Relaxed surfaces of Tl3AlIn2Se6 (I4/mcm)

Miller indices refer to the conventional cell with roughly a = 8.0 Å, c = 19.9 Å. A slab's termination, or an adsorbate's site, needn't be the most stable one. Unless it was free, the lattice is the bulk crystal's, which may come from another functional.

A (110) slab (4 Al, 8 In, 24 Se and 12 Tl atoms), relaxed in r2SCAN+rVV10 with the first 12 atoms held:
48
Lattice="11.4115 0 0 -5.7058 10.0487 0 0 0 25.8115" pbc="T T F"
Se 8.559 3.495 11.942
Se 2.853 6.553 11.942
Se 2.853 0 12.038
Tl 0 1.708 12.906
Tl 5.706 1.708 12.906
Tl 0 5.024 12.906
Tl 5.706 5.024 12.906
Tl 0 8.34 12.906
Tl 5.706 8.34 12.906
Se 8.559 0 13.774
Se 2.853 3.495 13.869
Se -2.853 6.553 13.869
Tl 5.706 5.024 7.502
Tl 0.037 1.818 7.593
Tl -0.037 8.23 7.593
Se 2.853 0 8.056
Se 8.603 3.54 8.148
Se 2.808 6.508 8.148
Se 10.519 0.081 10.026
In 2.945 1.685 10.031
In 8.469 1.743 10.018
Se 4.741 3.551 10.041
Al -2.805 5.015 10.046
Al 2.805 5.033 10.046
Se 6.671 6.498 10.041
In 2.943 8.306 10.018
In -2.945 8.364 10.031
Se 0.893 9.968 10.026
Se 0.984 3.43 10.071
Se -0.984 6.619 10.071
Se 6.69 3.43 15.74
Se 4.721 6.619 15.74
Se 4.813 0.081 15.785
In 2.763 1.743 15.794
In 8.651 1.685 15.781
Se -0.965 3.551 15.771
Al 2.901 5.015 15.765
Al 8.51 5.033 15.765
Se 0.965 6.498 15.771
In -2.763 8.306 15.794
In 2.761 8.364 15.781
Se -4.813 9.968 15.785
Se 2.897 3.54 17.664
Se -2.897 6.508 17.664
Se 8.559 0 17.755
Tl 5.742 1.818 18.219
Tl 5.669 8.23 18.219
Tl 0 5.024 18.31

A (110) slab (4 Al, 8 In, 24 Se and 12 Tl atoms), relaxed in r2SCAN+rVV10 with the first 12 atoms held:
48
Lattice="11.4115 0 0 -5.7058 10.0487 0 0 0 24.9434" pbc="T T F"
Se 8.559 3.495 11.942
Se 2.853 6.553 11.942
Se 2.853 0 12.038
Tl 0 1.708 12.906
Tl 5.706 1.708 12.906
Tl 0 5.024 12.906
Tl 5.706 5.024 12.906
Tl 0 8.34 12.906
Tl 5.706 8.34 12.906
Se 8.559 0 13.774
Se 2.853 3.495 13.869
Se -2.853 6.553 13.869
Tl 0 5.024 7.338
Tl 5.706 5.024 7.338
Tl 0.054 1.699 7.423
Tl 5.652 1.699 7.423
Tl -0.054 8.349 7.423
Tl 5.76 8.349 7.423
Se 2.853 0 8.029
Se 8.559 3.477 8.086
Se 2.853 6.572 8.086
Se 6.576 0 9.849
Se 10.541 0 9.849
Se 0.975 3.511 9.875
Se 4.731 3.511 9.875
Se -0.975 6.538 9.875
Se 6.68 6.538 9.875
Al 8.559 4.967 10.034
Al 2.853 5.082 10.034
In 2.853 1.7 10.123
In 8.559 1.725 10.12
In -2.853 8.348 10.123
In 2.853 8.324 10.12
Se 0.892 0 15.557
Se 4.814 0 15.557
Se -0.951 3.474 15.556
Se 6.657 3.474 15.556
Se 0.951 6.575 15.556
Se 4.754 6.575 15.556
Al 8.559 4.983 15.719
Al 2.853 5.065 15.719
In 8.559 1.708 15.823
In 2.853 8.341 15.823
In 2.853 1.736 15.857
In -2.853 8.313 15.857
Se 2.853 3.604 17.585
Se -2.853 6.445 17.585
Se 8.559 0 17.702

A (100) slab (6 Al, 12 In, 36 Se and 18 Tl atoms), relaxed in r2SCAN+rVV10:
72
Lattice="8.0692 0 0 0 20.0974 0 0 0 25.276" pbc="T T F"
Se 2.621 0 7.252
Se 5.39 3.537 7.294
Se 2.68 6.512 7.294
Se 5.449 10.049 7.252
Se 2.68 13.586 7.294
Se 5.39 16.56 7.294
In 4.06 1.722 8.545
In 4.009 8.326 8.545
In 4.009 11.771 8.545
In 4.06 18.375 8.545
Al 4.035 5.024 8.601
Al 4.035 15.073 8.601
Tl 0.03 1.708 8.739
Tl 0 5.024 8.671
Tl 8.04 8.341 8.739
Tl 8.04 11.757 8.739
Tl 0 15.073 8.671
Tl 0.03 18.389 8.739
Se 5.487 0 9.98
Se 2.693 3.474 9.955
Se 5.376 6.574 9.955
Se 2.582 10.049 9.98
Se 5.376 13.523 9.955
Se 2.693 16.623 9.955
Se 1.399 0 11.227
Se 6.671 10.049 11.227
Se 6.748 3.496 11.286
Se 1.321 6.553 11.286
Se 1.321 13.545 11.286
Se 6.748 16.601 11.286
In 0 1.712 12.638
Tl 4.035 1.702 12.638
Al 0 5.024 12.638
Tl 4.035 5.024 12.638
In 0 8.337 12.638
Tl 4.035 8.347 12.638
In 0 11.76 12.638
Tl 4.035 11.751 12.638
Al 0 15.073 12.638
Tl 4.035 15.073 12.638
In 0 18.386 12.638
Tl 4.035 18.396 12.638
Se 6.671 0 14.049
Se 1.321 3.496 13.99
Se 6.748 6.553 13.99
Se 1.399 10.049 14.049
Se 6.748 13.545 13.99
Se 1.321 16.601 13.99
Se 2.582 0 15.296
Se 5.376 3.474 15.321
Se 2.693 6.574 15.321
Se 5.487 10.049 15.296
Se 2.693 13.523 15.321
Se 5.376 16.623 15.321
Tl 8.04 1.708 16.537
Tl 0.03 8.341 16.537
Tl 0.03 11.757 16.537
Tl 8.04 18.389 16.537
Tl 0 5.024 16.605
Tl 0 15.073 16.605
In 4.009 1.722 16.731
Al 4.035 5.024 16.675
In 4.06 8.326 16.731
In 4.06 11.771 16.731
Al 4.035 15.073 16.675
In 4.009 18.375 16.731
Se 5.449 0 18.024
Se 2.68 3.537 17.982
Se 5.39 6.512 17.982
Se 2.621 10.049 18.024
Se 5.39 13.586 17.982
Se 2.68 16.56 17.982
